Relaxed structures from a DFT study of a free-standing (10-10) film of 6 cation layers cut from wurtzite (P63mc) AlN; 2×1 cell, with 2 HCl taken up on each face per 31 Å² cell

They can include metastable forms, forms that only their symmetry keeps from distorting, and reference structures, such as a clean host or a free molecule. Many lattices were held, and may come from another functional. Learned potentials proposed many of the starting structures, and made any amorphous part.

A film (24 Al, 4 Cl, 4 H and 24 N atoms), relaxed in r2SCAN+rVV10:
56
Lattice="6.2034 0 0 0 4.9695 0 0 0 32.5" pbc="T T F"
Cl 0.014 4.351 7.03
Cl 3.115 4.381 7.024
H 0.009 2.21 8.189
H 3.111 2.209 8.188
Al 0.01 4.943 9.06
Al 3.112 4.946 9.061
N 0.009 1.859 9.156
N 3.111 1.863 9.156
Al 1.56 2.499 9.993
Al 4.662 2.499 9.992
N 1.561 4.374 9.98
N 4.662 4.374 9.98
N 1.56 1.891 11.774
N 4.662 1.891 11.774
Al 1.562 4.964 11.769
Al 4.664 4.964 11.769
Al 0.009 2.48 12.672
Al 3.111 2.48 12.672
N 0.011 4.376 12.668
N 3.112 4.376 12.668
N 0.009 1.891 14.461
N 3.111 1.891 14.461
Al 0.01 4.964 14.459
Al 3.111 4.964 14.459
Al 1.56 2.479 15.357
Al 4.662 2.479 15.357
N 1.56 4.375 15.355
N 4.662 4.375 15.355
N 1.561 1.89 17.147
N 4.662 1.89 17.147
Al 1.56 4.963 17.146
Al 4.662 4.963 17.146
Al 0.01 2.477 18.043
Al 3.111 2.477 18.043
N 0.009 4.374 18.041
N 3.111 4.374 18.041
N 0.01 1.889 19.834
N 3.112 1.889 19.834
Al 0.01 4.962 19.831
Al 3.111 4.962 19.831
Al 1.561 2.476 20.733
Al 4.663 2.476 20.733
N 1.56 4.373 20.729
N 4.662 4.373 20.729
Al 1.561 0.012 22.51
Al 4.663 0.012 22.51
N 1.561 1.887 22.522
N 4.662 1.887 22.522
N 0.01 4.342 23.346
N 3.112 4.343 23.346
Al 0.01 2.457 23.442
Al 3.112 2.457 23.442
H 0.01 4.691 24.314
H 3.111 4.691 24.314
Cl 0.008 1.875 25.474
Cl 3.11 1.881 25.476
